Relaxed point defects in GaZn2O2N (P63mc)

Each is one defect in a periodic cell, named by the atoms that it adds and removes. Nearby atoms may have rearranged, and its site needn't be the most stable one. Unless it was free, the lattice is the bulk crystal's, which may come from another functional.

One O vacancy (Ga18N18O35Zn36, charge +2), relaxed in r2SCAN+rVV10:
107
Lattice="9.5914 0 0 4.7957 8.3064 0 0 0 15.6509" pbc="T T T"
Ga 9.593 1.848 0.007
Ga 3.209 1.86 0.046
Ga 6.382 1.859 0.044
Ga 4.796 4.616 0.03
Ga 7.976 4.62 0.044
Ga 11.207 4.621 0.045
Ga 6.39 7.367 0.045
Ga 9.592 7.385 0.021
Ga 12.793 7.369 0.045
O 9.596 1.839 1.923
O 9.596 7.377 1.94
O 3.199 1.838 1.957
O 6.4 1.837 1.955
O 4.801 4.608 1.951
O 8.001 4.609 1.955
O 11.191 4.608 1.956
O 6.398 7.381 1.956
O 12.792 7.382 1.956
Zn 1.596 0.921 2.676
Zn 4.8 0.908 2.672
Zn 8.006 0.922 2.676
Zn 3.206 3.688 2.673
Zn 6.397 3.686 2.673
Zn 9.596 3.674 2.675
Zn 4.8 6.448 2.673
Zn 8.004 6.458 2.672
Zn 11.189 6.457 2.671
O 1.592 0.927 4.602
O 4.797 0.919 4.591
O 8.002 0.927 4.601
O 3.2 3.693 4.593
O 6.394 3.692 4.592
O 9.592 3.682 4.601
O 4.796 6.458 4.593
O 7.997 6.462 4.591
O 11.187 6.463 4.591
Zn 3.203 1.849 5.306
Zn 6.39 1.849 5.308
Zn 9.592 1.847 5.338
Zn 4.797 4.615 5.321
Zn 7.988 4.619 5.307
Zn 11.195 4.62 5.306
Zn 6.395 7.378 5.306
Zn 9.592 7.385 5.324
Zn 12.789 7.378 5.307
N 3.21 1.846 7.306
N 6.391 1.845 7.307
N 4.801 4.609 7.314
N 7.989 4.616 7.306
N 11.204 4.616 7.306
N 6.399 7.368 7.306
N 9.595 7.379 7.317
N 12.793 7.367 7.307
N 9.596 1.843 7.38
Ga 1.637 0.898 7.776
Ga 4.799 0.916 7.823
Ga 7.963 0.897 7.776
Ga 3.206 3.69 7.818
Ga 6.394 3.69 7.819
Ga 9.596 3.731 7.775
Ga 4.801 6.45 7.819
Ga 8 6.459 7.822
Ga 11.19 6.459 7.821
O 1.629 0.907 9.771
O 4.795 0.919 9.771
O 7.963 0.907 9.771
O 3.198 3.695 9.765
O 6.394 3.695 9.765
O 9.592 3.737 9.77
O 4.795 6.459 9.765
O 7.998 6.468 9.77
O 11.184 6.468 9.769
Zn 9.592 1.854 9.959
Zn 3.216 1.861 10.442
Zn 6.374 1.861 10.441
Zn 7.972 4.632 10.441
Zn 11.211 4.633 10.441
Zn 6.392 7.363 10.441
Zn 12.788 7.363 10.441
Zn 4.796 4.616 10.462
Zn 9.59 7.388 10.471
O 3.185 1.86 12.387
O 6.411 1.859 12.385
O 4.799 4.612 12.401
O 7.99 4.595 12.385
O 11.199 4.596 12.386
O 6.377 7.385 12.386
O 9.594 7.382 12.417
O 12.81 7.385 12.386
Zn 4.799 0.933 13.14
Zn 7.986 6.452 13.141
Zn 11.203 6.453 13.142
Zn 1.885 0.756 13.249
Zn 7.714 0.757 13.247
Zn 3.219 3.701 13.165
Zn 6.382 3.698 13.164
Zn 9.596 4.016 13.245
Zn 4.799 6.435 13.165
N 1.602 0.922 15.141
N 4.794 0.927 15.126
N 7.991 0.924 15.14
N 3.197 3.694 15.144
N 6.393 3.694 15.143
N 9.592 3.697 15.139
N 4.795 6.461 15.144
N 7.991 6.461 15.127
N 11.191 6.462 15.127

One N vacancy (Ga18N17O36Zn36, charge +3), loosely relaxed in r2SCAN+rVV10:
107
Lattice="9.5914 0 0 4.7957 8.3064 0 0 0 15.6509" pbc="T T T"
Ga 9.592 1.847 0.045
Ga 3.2 1.851 0.014
Ga 6.389 1.851 0.012
Ga 4.795 4.616 0.012
Ga 7.987 4.619 0.012
Ga 11.195 4.619 0.013
Ga 6.392 7.377 0.012
Ga 9.59 7.385 0.024
Ga 12.788 7.378 0.012
O 4.8 4.608 1.949
O 3.213 1.849 1.959
O 6.387 1.848 1.958
O 9.596 1.84 2.029
O 7.986 4.617 1.958
O 11.206 4.618 1.959
O 6.397 7.363 1.958
O 9.594 7.381 1.965
O 12.792 7.363 1.957
Zn 1.65 0.889 2.59
Zn 4.8 0.915 2.636
Zn 7.951 0.888 2.589
Zn 3.211 3.693 2.627
Zn 6.39 3.692 2.627
Zn 9.597 3.739 2.589
Zn 4.8 6.441 2.627
Zn 8 6.458 2.636
Zn 11.19 6.458 2.634
O 1.627 0.903 4.589
O 4.798 0.919 4.588
O 7.971 0.904 4.589
O 3.202 3.693 4.577
O 6.395 3.692 4.577
O 9.595 3.72 4.59
O 4.797 6.453 4.577
O 7.997 6.461 4.588
O 11.188 6.462 4.587
Zn 9.596 1.843 4.758
Zn 3.217 1.863 5.253
Zn 6.379 1.861 5.252
Zn 4.798 4.612 5.282
Zn 7.972 4.622 5.253
Zn 11.215 4.623 5.253
Zn 6.39 7.356 5.254
Zn 9.591 7.385 5.271
Zn 12.795 7.356 5.253
N 3.204 1.869 7.269
N 6.394 1.865 7.269
N 4.801 4.605 7.294
N 7.974 4.602 7.27
N 11.218 4.601 7.27
N 6.375 7.357 7.271
N 9.594 7.379 7.289
N 12.813 7.358 7.269
Ga 4.796 0.915 7.816
Ga 7.999 6.461 7.82
Ga 11.186 6.461 7.819
Ga 3.22 3.699 7.853
Ga 6.38 3.696 7.851
Ga 4.798 6.426 7.854
Ga 1.932 0.726 7.952
Ga 7.665 0.724 7.953
Ga 9.595 4.066 7.952
O 1.578 0.933 9.747
O 4.788 0.934 9.734
O 7.982 6.463 9.737
O 11.189 6.46 9.735
O 8.001 0.928 9.75
O 3.185 3.693 9.759
O 6.401 3.69 9.757
O 9.589 3.678 9.75
O 4.79 6.47 9.76
Zn 9.582 1.847 10.542
Zn 3.213 1.872 10.536
Zn 6.36 1.868 10.535
Zn 4.794 4.616 10.503
Zn 7.961 4.634 10.537
Zn 11.213 4.633 10.54
Zn 12.784 7.35 10.54
Zn 6.382 7.356 10.538
Zn 9.585 7.391 10.498
O 3.194 1.839 12.427
O 6.398 1.838 12.426
O 9.592 1.844 12.427
O 4.797 4.611 12.407
O 8 4.612 12.427
O 11.185 4.612 12.429
O 6.397 7.387 12.428
O 9.592 7.381 12.4
O 12.787 7.386 12.429
Zn 1.598 0.92 13.191
Zn 4.797 0.908 13.176
Zn 7.996 0.92 13.191
Zn 3.204 3.69 13.173
Zn 6.393 3.689 13.172
Zn 9.593 3.686 13.191
Zn 4.798 6.45 13.172
Zn 8.003 6.462 13.175
Zn 11.182 6.463 13.176
N 6.392 3.694 15.15
N 4.794 6.461 15.15
N 1.594 0.925 15.175
N 4.793 0.923 15.154
N 7.995 0.927 15.175
N 3.197 3.694 15.151
N 9.591 3.691 15.175
N 7.994 6.464 15.153
N 11.185 6.464 15.154

One N vacancy (Ga18N17O36Zn36, charge +1), loosely relaxed in r2SCAN+rVV10:
107
Lattice="9.5914 0 0 4.7957 8.3064 0 0 0 15.6509" pbc="T T T"
Ga 3.195 1.846 0.014
Ga 6.396 1.846 0.015
Ga 9.591 1.847 0.021
Ga 4.794 4.617 0.003
Ga 7.994 4.614 0.015
Ga 11.188 4.615 0.016
Ga 6.393 7.385 0.014
Ga 9.59 7.385 0.009
Ga 12.787 7.385 0.015
O 4.798 4.611 1.942
O 9.595 7.378 1.948
O 3.195 1.838 1.957
O 6.404 1.837 1.958
O 9.594 1.84 1.968
O 8.004 4.607 1.958
O 11.185 4.608 1.959
O 6.397 7.384 1.957
O 12.789 7.385 1.958
Zn 4.799 0.916 2.636
Zn 3.202 3.689 2.634
Zn 6.394 3.689 2.631
Zn 4.798 6.452 2.637
Zn 7.997 6.456 2.638
Zn 11.192 6.456 2.642
Zn 1.601 0.917 2.659
Zn 7.999 0.917 2.663
Zn 9.595 3.682 2.664
O 1.582 0.931 4.617
O 4.796 0.921 4.575
O 8.013 0.932 4.623
O 3.197 3.696 4.571
O 6.39 3.695 4.569
O 9.592 3.666 4.625
O 4.793 6.459 4.573
O 7.994 6.461 4.576
O 11.187 6.462 4.58
Zn 9.595 1.842 5.311
Zn 3.211 1.859 5.285
Zn 6.38 1.858 5.283
Zn 4.793 4.617 5.298
Zn 7.975 4.623 5.288
Zn 11.205 4.625 5.299
Zn 6.391 7.365 5.291
Zn 9.59 7.385 5.299
Zn 12.787 7.366 5.301
N 3.194 1.857 7.287
N 6.398 1.857 7.287
N 4.797 4.613 7.297
N 7.986 4.603 7.29
N 11.195 4.604 7.299
N 6.385 7.379 7.293
N 9.593 7.38 7.296
N 12.797 7.38 7.3
Ga 1.616 0.912 7.811
Ga 4.796 0.907 7.838
Ga 7.969 0.907 7.818
Ga 3.206 3.698 7.84
Ga 6.386 3.697 7.841
Ga 9.591 3.718 7.82
Ga 4.795 6.45 7.84
Ga 8.005 6.464 7.839
Ga 11.183 6.462 7.842
O 1.577 0.934 9.727
O 8.017 0.934 9.729
O 9.592 3.661 9.728
O 4.796 0.922 9.762
O 3.197 3.691 9.765
O 6.394 3.691 9.765
O 4.796 6.46 9.766
O 7.993 6.459 9.763
O 11.189 6.459 9.767
Zn 3.193 1.846 10.481
Zn 6.397 1.847 10.482
Zn 9.593 1.843 10.517
Zn 4.794 4.616 10.497
Zn 7.993 4.612 10.482
Zn 11.187 4.612 10.482
Zn 6.392 7.388 10.481
Zn 9.59 7.384 10.498
Zn 12.79 7.386 10.483
O 3.195 1.838 12.403
O 6.401 1.838 12.403
O 9.593 1.841 12.424
O 4.798 4.61 12.419
O 8 4.607 12.403
O 11.186 4.607 12.404
O 6.398 7.384 12.403
O 9.593 7.379 12.418
O 12.789 7.384 12.404
Zn 1.605 0.915 13.163
Zn 4.799 0.921 13.153
Zn 7.992 0.914 13.164
Zn 3.196 3.683 13.152
Zn 6.4 3.684 13.153
Zn 9.594 3.689 13.164
Zn 4.799 6.46 13.151
Zn 7.993 6.452 13.153
Zn 11.195 6.452 13.154
N 4.795 0.927 15.146
N 3.194 3.692 15.145
N 6.394 3.693 15.146
N 4.794 6.465 15.144
N 7.99 6.46 15.146
N 11.189 6.461 15.146
N 1.596 0.924 15.151
N 7.993 0.924 15.151
N 9.59 3.691 15.151

One N vacancy (Ga18N17O36Zn36, charge -1), loosely relaxed in r2SCAN+rVV10:
107
Lattice="9.5914 0 0 4.7957 8.3064 0 0 0 15.6509" pbc="T T T"
Ga 3.191 1.851 0.013
Ga 6.399 1.851 0.016
Ga 4.794 4.614 0.01
Ga 6.394 7.395 0.013
Ga 9.589 7.39 0.008
Ga 12.787 7.397 0.014
O 9.594 1.861 1.919
O 4.801 4.611 1.946
O 7.966 4.641 1.907
O 11.23 4.643 1.906
O 9.596 7.395 1.944
O 3.194 1.841 1.952
O 6.415 1.839 1.958
O 6.392 7.405 1.95
O 12.801 7.416 1.954
Zn 9.6 3.727 2.558
Zn 1.58 0.942 2.69
Zn 4.803 0.933 2.682
Zn 8.027 0.946 2.719
Zn 3.2 3.689 2.664
Zn 6.404 3.689 2.666
Zn 4.799 6.46 2.664
Zn 7.994 6.47 2.657
Zn 11.202 6.473 2.656
O 9.594 3.884 4.444
O 1.529 0.987 4.62
O 4.807 0.974 4.616
O 8.1 1.003 4.649
O 3.203 3.689 4.586
O 6.396 3.688 4.588
O 4.797 6.457 4.589
O 7.975 6.541 4.577
O 11.216 6.551 4.575
Zn 4.798 4.611 5.334
Zn 7.98 4.675 5.286
Zn 11.21 4.683 5.28
Zn 6.369 7.433 5.34
Zn 9.593 7.416 5.334
Zn 3.16 1.85 5.366
Zn 6.449 1.851 5.374
Zn 9.631 2.105 5.431
Zn 12.821 7.437 5.352
N 4.801 4.53 7.323
N 7.969 4.633 7.282
N 11.231 4.654 7.27
N 6.378 7.324 7.317
N 12.802 7.32 7.33
N 9.588 7.386 7.322
N 3.091 1.784 7.364
N 6.501 1.781 7.372
Ga 9.613 3.609 7.496
Ga 6.43 3.649 7.837
Ga 3.165 3.655 7.831
Ga 4.793 6.383 7.841
Ga 7.998 6.454 7.841
Ga 11.184 6.46 7.844
Ga 1.373 0.847 7.919
Ga 8.206 0.834 7.948
Ga 4.793 0.917 7.852
O 9.593 3.58 9.567
O 4.781 0.913 9.787
O 3.189 3.671 9.778
O 6.394 3.668 9.781
O 4.79 6.411 9.786
O 8 6.43 9.783
O 11.163 6.43 9.787
O 1.611 0.871 9.863
O 7.947 0.864 9.89
Zn 8.059 4.546 10.379
Zn 11.119 4.548 10.386
Zn 3.186 1.833 10.486
Zn 6.37 1.831 10.494
Zn 9.575 1.817 10.469
Zn 4.79 4.574 10.483
Zn 6.388 7.321 10.497
Zn 12.778 7.311 10.499
Zn 9.582 7.377 10.486
O 8.007 4.599 12.339
O 11.176 4.6 12.344
O 3.201 1.841 12.425
O 6.383 1.843 12.432
O 9.59 1.842 12.409
O 4.796 4.607 12.418
O 6.389 7.36 12.432
O 9.59 7.386 12.421
O 12.794 7.356 12.435
Zn 1.599 0.91 13.126
Zn 7.99 0.909 13.121
Zn 3.183 3.692 13.117
Zn 6.411 3.694 13.118
Zn 9.591 3.688 13.117
Zn 7.997 6.433 13.115
Zn 11.185 6.434 13.118
Zn 4.793 0.92 13.161
Zn 4.796 6.442 13.164
N 1.596 0.93 15.126
N 7.99 0.931 15.123
N 3.197 3.694 15.118
N 6.391 3.695 15.12
N 9.59 3.705 15.116
N 7.989 6.472 15.117
N 11.189 6.475 15.121
N 4.795 0.932 15.156
N 4.794 6.464 15.159
Ga 9.588 1.853 15.639
Ga 7.984 4.627 15.633
Ga 11.197 4.628 15.631

One N vacancy (Ga18N17O36Zn36, charge +2, atomic moments summing to 0.6 μB), loosely relaxed in r2SCAN+rVV10:
107
Lattice="9.5914 0 0 4.7957 8.3064 0 0 0 15.6509" pbc="T T T"
Ga 6.39 1.849 0.012
Ga 9.591 1.845 0.024
Ga 3.199 1.85 0.013
Ga 4.794 4.616 0.012
Ga 7.99 4.62 0.012
Ga 11.191 4.62 0.012
Ga 6.391 7.38 0.012
Ga 9.591 7.385 0.019
Ga 12.786 7.381 0.012
O 3.209 1.847 1.956
O 6.391 1.846 1.956
O 9.596 1.839 1.996
O 4.799 4.61 1.95
O 7.99 4.615 1.956
O 11.2 4.615 1.956
O 6.397 7.367 1.955
O 9.593 7.38 1.959
O 12.791 7.368 1.955
Zn 1.635 0.897 2.602
Zn 4.8 0.915 2.643
Zn 7.967 0.898 2.603
Zn 3.207 3.691 2.636
Zn 6.392 3.691 2.636
Zn 9.596 3.72 2.604
Zn 4.799 6.446 2.637
Zn 7.999 6.457 2.643
Zn 11.19 6.457 2.641
O 1.621 0.907 4.585
O 4.796 0.92 4.586
O 7.975 0.908 4.588
O 3.197 3.693 4.578
O 6.394 3.691 4.578
O 9.592 3.713 4.59
O 4.794 6.457 4.578
O 7.995 6.461 4.585
O 11.186 6.462 4.583
Zn 9.595 1.842 4.905
Zn 3.216 1.86 5.279
Zn 6.376 1.859 5.279
Zn 4.795 4.614 5.291
Zn 7.971 4.626 5.28
Zn 11.211 4.629 5.28
Zn 6.391 7.357 5.28
Zn 9.59 7.385 5.29
Zn 12.788 7.357 5.28
N 3.205 1.863 7.285
N 6.39 1.861 7.285
N 4.797 4.611 7.295
N 7.976 4.607 7.286
N 11.212 4.608 7.285
N 6.383 7.364 7.285
N 9.593 7.38 7.296
N 12.803 7.362 7.285
Ga 4.795 0.904 7.844
Ga 3.215 3.699 7.848
Ga 6.378 3.698 7.849
Ga 4.797 6.438 7.846
Ga 8.007 6.468 7.844
Ga 11.176 6.467 7.845
Ga 1.75 0.833 7.882
Ga 7.835 0.826 7.885
Ga 9.594 3.878 7.886
O 9.592 3.677 9.75
O 1.587 0.928 9.751
O 4.794 0.927 9.76
O 8.004 0.927 9.751
O 3.193 3.692 9.764
O 6.397 3.69 9.764
O 4.793 6.463 9.763
O 7.989 6.459 9.76
O 11.19 6.46 9.76
Zn 9.59 1.845 10.521
Zn 3.206 1.86 10.51
Zn 6.38 1.858 10.511
Zn 4.794 4.616 10.501
Zn 7.976 4.622 10.511
Zn 11.203 4.623 10.512
Zn 6.388 7.369 10.51
Zn 9.588 7.387 10.503
Zn 12.789 7.367 10.511
O 3.197 1.84 12.418
O 6.399 1.839 12.418
O 9.593 1.842 12.421
O 4.798 4.61 12.415
O 7.999 4.609 12.418
O 11.188 4.61 12.418
O 6.396 7.382 12.417
O 9.593 7.379 12.415
O 12.789 7.382 12.418
Zn 1.602 0.917 13.17
Zn 4.799 0.914 13.166
Zn 7.996 0.917 13.171
Zn 3.201 3.688 13.165
Zn 6.396 3.687 13.166
Zn 9.594 3.686 13.172
Zn 4.798 6.453 13.165
Zn 7.998 6.457 13.166
Zn 11.19 6.457 13.166
N 3.194 3.694 15.15
N 4.792 6.461 15.149
N 1.597 0.924 15.16
N 4.793 0.924 15.151
N 7.992 0.925 15.16
N 6.394 3.694 15.151
N 9.59 3.691 15.161
N 7.992 6.465 15.151
N 11.186 6.464 15.151

One Zn vacancy (Ga18N18O36Zn35, charge -2), relaxed in r2SCAN+rVV10:
107
Lattice="9.5914 0 0 4.7957 8.3064 0 0 0 15.6509" pbc="T T T"
Ga 4.792 4.619 0
O 3.207 1.845 1.935
O 6.388 1.845 1.935
O 9.593 1.843 1.912
O 4.797 4.612 1.942
O 7.988 4.617 1.936
O 11.197 4.616 1.935
O 6.398 7.373 1.936
O 9.594 7.38 1.939
O 12.788 7.374 1.936
Zn 1.597 0.922 2.622
Zn 7.998 0.922 2.622
Zn 3.198 3.687 2.648
Zn 6.397 3.687 2.648
Zn 9.593 3.683 2.622
Zn 4.798 6.458 2.65
Zn 4.798 0.917 2.655
Zn 7.996 6.457 2.655
Zn 11.192 6.456 2.655
O 1.599 0.924 4.548
O 7.99 0.923 4.549
O 9.589 3.695 4.549
O 4.795 0.919 4.578
O 3.197 3.693 4.572
O 6.391 3.694 4.573
O 4.794 6.461 4.574
O 7.995 6.464 4.578
O 11.186 6.462 4.578
Zn 3.189 1.844 5.329
Zn 6.399 1.844 5.329
Zn 9.589 1.849 5.318
Zn 4.793 4.617 5.334
Zn 7.997 4.614 5.33
Zn 11.18 4.612 5.331
Zn 6.393 7.396 5.329
Zn 9.59 7.385 5.346
Zn 12.786 7.395 5.331
N 3.2 1.844 7.299
N 6.397 1.844 7.299
N 9.596 1.842 7.276
N 4.799 4.611 7.314
N 7.992 4.611 7.3
N 11.195 4.608 7.3
N 6.394 7.378 7.299
N 9.596 7.379 7.328
N 12.793 7.378 7.3
Ga 3.196 3.686 7.846
Ga 6.401 3.685 7.847
Ga 4.798 6.462 7.848
Ga 1.587 0.928 7.888
Ga 4.798 0.929 7.862
Ga 8.011 0.929 7.888
Ga 9.592 3.67 7.891
Ga 11.201 6.45 7.864
Ga 7.987 6.454 7.863
O 1.686 0.878 9.732
O 7.899 0.87 9.731
O 9.586 3.803 9.733
O 4.797 0.948 9.788
O 3.209 3.7 9.776
O 6.381 3.702 9.776
O 4.795 6.45 9.777
O 11.208 6.448 9.789
O 7.969 6.456 9.788
Zn 9.591 7.386 10.437
Zn 3.135 1.842 10.483
Zn 6.461 1.847 10.483
Zn 4.793 4.618 10.488
Zn 8.025 4.572 10.484
Zn 11.152 4.558 10.486
Zn 12.813 7.442 10.484
Zn 6.361 7.451 10.485
O 3.214 1.848 12.426
O 6.381 1.849 12.427
O 4.797 4.614 12.426
O 7.983 4.625 12.428
O 11.202 4.622 12.429
O 6.399 7.368 12.427
O 9.593 7.381 12.391
O 12.786 7.368 12.428
O 9.593 1.844 12.526
Zn 1.569 0.94 13.089
Zn 4.799 0.913 13.117
Zn 8.027 0.94 13.088
Zn 3.193 3.685 13.128
Zn 6.402 3.687 13.129
Zn 9.591 3.651 13.089
Zn 4.797 6.465 13.13
Zn 8 6.462 13.118
Zn 11.187 6.46 13.117
N 1.606 0.921 15.139
N 4.793 0.925 15.13
N 7.98 0.921 15.138
N 3.196 3.696 15.138
N 6.389 3.697 15.139
N 9.588 3.707 15.139
N 4.793 6.463 15.139
N 7.992 6.466 15.131
N 11.185 6.466 15.13
Ga 3.194 1.846 15.639
Ga 6.393 1.846 15.639
Ga 9.589 1.849 15.601
Ga 7.993 4.619 15.64
Ga 11.184 4.619 15.639
Ga 6.395 7.389 15.64
Ga 9.589 7.387 15.646
Ga 12.783 7.39 15.64

One Zn vacancy (Ga18N18O36Zn35, charge -1, atomic moments summing to 0.9 μB), loosely relaxed in r2SCAN+rVV10:
107
Lattice="9.5914 0 0 4.7957 8.3064 0 0 0 15.6509" pbc="T T T"
Ga 4.793 4.619 0.006
Ga 9.589 7.387 0.001
O 3.201 1.842 1.932
O 6.392 1.843 1.936
O 9.592 1.843 1.91
O 4.797 4.612 1.945
O 7.992 4.614 1.935
O 11.192 4.614 1.931
O 6.398 7.378 1.932
O 9.593 7.38 1.942
O 12.788 7.378 1.932
Zn 1.597 0.921 2.629
Zn 7.998 0.92 2.63
Zn 3.196 3.686 2.646
Zn 9.593 3.684 2.63
Zn 4.798 6.46 2.646
Zn 4.797 0.918 2.655
Zn 6.398 3.686 2.651
Zn 7.995 6.457 2.654
Zn 11.193 6.456 2.654
O 1.597 0.924 4.557
O 4.796 0.921 4.582
O 7.992 0.924 4.557
O 3.196 3.693 4.574
O 6.394 3.693 4.578
O 9.59 3.693 4.557
O 4.794 6.462 4.574
O 7.995 6.462 4.581
O 11.187 6.463 4.581
Zn 3.191 1.844 5.32
Zn 6.401 1.843 5.325
Zn 9.59 1.848 5.316
Zn 4.794 4.617 5.324
Zn 7.999 4.612 5.327
Zn 11.182 4.612 5.326
Zn 6.393 7.391 5.321
Zn 9.591 7.384 5.339
Zn 12.787 7.392 5.325
N 3.2 1.846 7.298
N 6.399 1.844 7.304
N 9.596 1.842 7.281
N 4.801 4.609 7.311
N 7.996 4.609 7.304
N 11.194 4.608 7.302
N 6.394 7.378 7.298
N 9.595 7.38 7.327
N 12.795 7.379 7.302
Ga 3.198 3.686 7.847
Ga 4.8 6.459 7.846
Ga 1.592 0.922 7.886
Ga 4.799 0.926 7.859
Ga 8.015 0.923 7.893
Ga 6.403 3.685 7.85
Ga 9.598 3.668 7.898
Ga 7.989 6.453 7.859
Ga 11.202 6.451 7.86
O 1.685 0.877 9.736
O 7.902 0.877 9.743
O 9.587 3.796 9.745
O 4.795 0.948 9.785
O 3.207 3.701 9.775
O 6.382 3.702 9.778
O 4.794 6.453 9.775
O 7.972 6.455 9.784
O 11.206 6.453 9.785
Zn 9.59 7.385 10.441
Zn 3.139 1.847 10.479
Zn 6.447 1.848 10.485
Zn 4.793 4.62 10.489
Zn 8.022 4.575 10.486
Zn 11.157 4.571 10.483
Zn 6.366 7.438 10.479
Zn 12.809 7.435 10.483
O 3.208 1.85 12.419
O 6.383 1.851 12.424
O 4.797 4.614 12.422
O 7.983 4.622 12.426
O 11.199 4.621 12.424
O 6.396 7.371 12.42
O 9.591 7.384 12.389
O 12.788 7.373 12.424
O 9.593 1.845 12.539
Zn 1.588 0.928 13.087
Zn 4.796 0.914 13.122
Zn 8.007 0.931 13.092
Zn 3.196 3.689 13.134
Zn 6.396 3.69 13.138
Zn 9.591 3.675 13.092
Zn 4.797 6.461 13.134
Zn 8.001 6.464 13.122
Zn 11.185 6.463 13.12
N 1.601 0.923 15.117
N 4.791 0.923 15.128
N 7.981 0.924 15.122
N 3.196 3.697 15.137
N 6.39 3.696 15.14
N 9.587 3.703 15.122
N 4.791 6.463 15.137
N 7.992 6.468 15.128
N 11.184 6.467 15.127
Ga 3.196 1.848 15.64
Ga 6.387 1.847 15.644
Ga 9.588 1.849 15.613
Ga 7.99 4.623 15.643
Ga 11.187 4.622 15.639
Ga 6.393 7.385 15.64
Ga 12.782 7.386 15.64

One Ga vacancy (Ga17N18O36Zn36, charge -3), loosely relaxed in r2SCAN+rVV10:
107
Lattice="9.5914 0 0 4.7957 8.3064 0 0 0 15.6509" pbc="T T T"
Ga 4.788 4.623 0.014
O 9.592 7.383 1.95
O 3.229 1.856 1.966
O 6.364 1.859 1.967
O 4.795 4.616 1.969
O 7.967 4.632 1.967
O 11.215 4.63 1.968
O 6.4 7.351 1.965
O 12.786 7.354 1.967
Zn 1.613 0.915 2.549
Zn 7.983 0.919 2.547
O 9.596 1.842 2.485
Zn 9.59 3.7 2.55
Zn 4.797 0.916 2.633
Zn 3.192 3.686 2.634
Zn 6.399 3.688 2.635
Zn 4.797 6.469 2.633
Zn 7.998 6.461 2.629
Zn 11.188 6.461 2.625
O 1.665 0.887 4.593
O 4.795 0.92 4.586
O 7.925 0.89 4.591
O 3.205 3.698 4.59
O 6.384 3.7 4.59
O 9.589 3.772 4.591
O 4.795 6.454 4.589
O 7.997 6.466 4.583
O 11.185 6.466 4.58
Zn 9.591 1.849 5.074
Zn 3.201 1.848 5.295
Zn 6.388 1.85 5.294
Zn 4.793 4.619 5.308
Zn 7.989 4.623 5.293
Zn 11.19 4.623 5.289
Zn 6.396 7.384 5.293
Zn 9.591 7.385 5.295
Zn 12.784 7.385 5.289
N 9.594 1.843 7.203
N 3.207 1.847 7.305
N 6.39 1.848 7.304
N 4.799 4.612 7.313
N 7.988 4.615 7.302
N 11.2 4.614 7.3
N 6.398 7.373 7.303
N 9.596 7.379 7.306
N 12.793 7.373 7.3
Ga 1.589 0.928 7.775
Ga 4.799 0.92 7.834
Ga 8.007 0.927 7.773
Ga 3.199 3.69 7.834
Ga 6.397 3.689 7.834
Ga 9.594 3.675 7.773
Ga 4.799 6.459 7.833
Ga 7.996 6.457 7.833
Ga 11.195 6.456 7.832
O 1.594 0.929 9.715
O 7.994 0.929 9.714
O 9.589 3.691 9.714
O 4.795 0.925 9.764
O 3.196 3.695 9.764
O 6.391 3.696 9.764
O 4.794 6.466 9.763
O 7.993 6.464 9.763
O 11.189 6.463 9.763
Zn 3.179 1.841 10.493
Zn 6.408 1.842 10.493
Zn 9.589 1.851 10.457
Zn 4.792 4.622 10.501
Zn 8.006 4.609 10.493
Zn 11.171 4.608 10.494
Zn 6.393 7.408 10.492
Zn 9.59 7.387 10.501
Zn 12.787 7.409 10.493
O 9.596 1.841 12.349
O 3.197 1.845 12.395
O 6.401 1.847 12.396
O 4.795 4.615 12.412
O 7.995 4.604 12.396
O 11.188 4.605 12.397
O 6.395 7.383 12.395
O 9.593 7.381 12.41
O 12.793 7.388 12.396
Zn 4.803 0.93 13.178
Zn 3.187 3.68 13.175
Zn 6.407 3.682 13.176
Zn 7.988 6.446 13.178
Zn 11.203 6.449 13.179
Zn 4.799 6.474 13.175
Zn 1.556 0.946 13.256
Zn 8.053 0.952 13.262
Zn 9.595 3.616 13.264
N 1.646 0.901 15.155
N 4.794 0.938 15.153
N 7.939 0.908 15.159
N 3.202 3.7 15.152
N 6.376 3.705 15.153
N 9.583 3.746 15.161
N 4.792 6.459 15.151
N 7.981 6.456 15.152
N 11.197 6.457 15.153
Ga 3.155 1.831 15.644
Ga 6.431 1.836 15.646
Ga 8.023 4.588 15.646
Ga 11.148 4.587 15.646
Ga 6.388 7.434 15.643
Ga 9.59 7.385 15.63
Ga 12.792 7.438 15.645
